Relaxed structures: RhCo6Pt

In RhCo6Pt, a fraction x of the Pt atoms was replaced by Ni. Every composition used one cell of 16 atoms with 2 of these sites, and the atoms and the lattice relaxed.

RhCo6Pt (P4/mmm), spin-polarized, relaxed in PBEsol (VASP):
{"group": "P4/mmm", "cell": {"a": 3.58, "c": 7.177}, "sites": [["Co", "1a", 0, 0, 0], ["Co", "1b", 0, 0, 0.5], ["Co", "4i", 0, 0.5, 0.2474], ["Pt", "1d", 0.5, 0.5, 0.5], ["Rh", "1c", 0.5, 0.5, 0]]}

RhCo6Ni (P4/mmm), spin-polarized, relaxed in PBEsol (VASP):
{"group": "P4/mmm", "cell": {"a": 3.515, "c": 7.022}, "sites": [["Co", "1a", 0, 0, 0], ["Co", "1b", 0, 0, 0.5], ["Co", "4i", 0, 0.5, 0.2587], ["Ni", "1d", 0.5, 0.5, 0.5], ["Rh", "1c", 0.5, 0.5, 0]]}
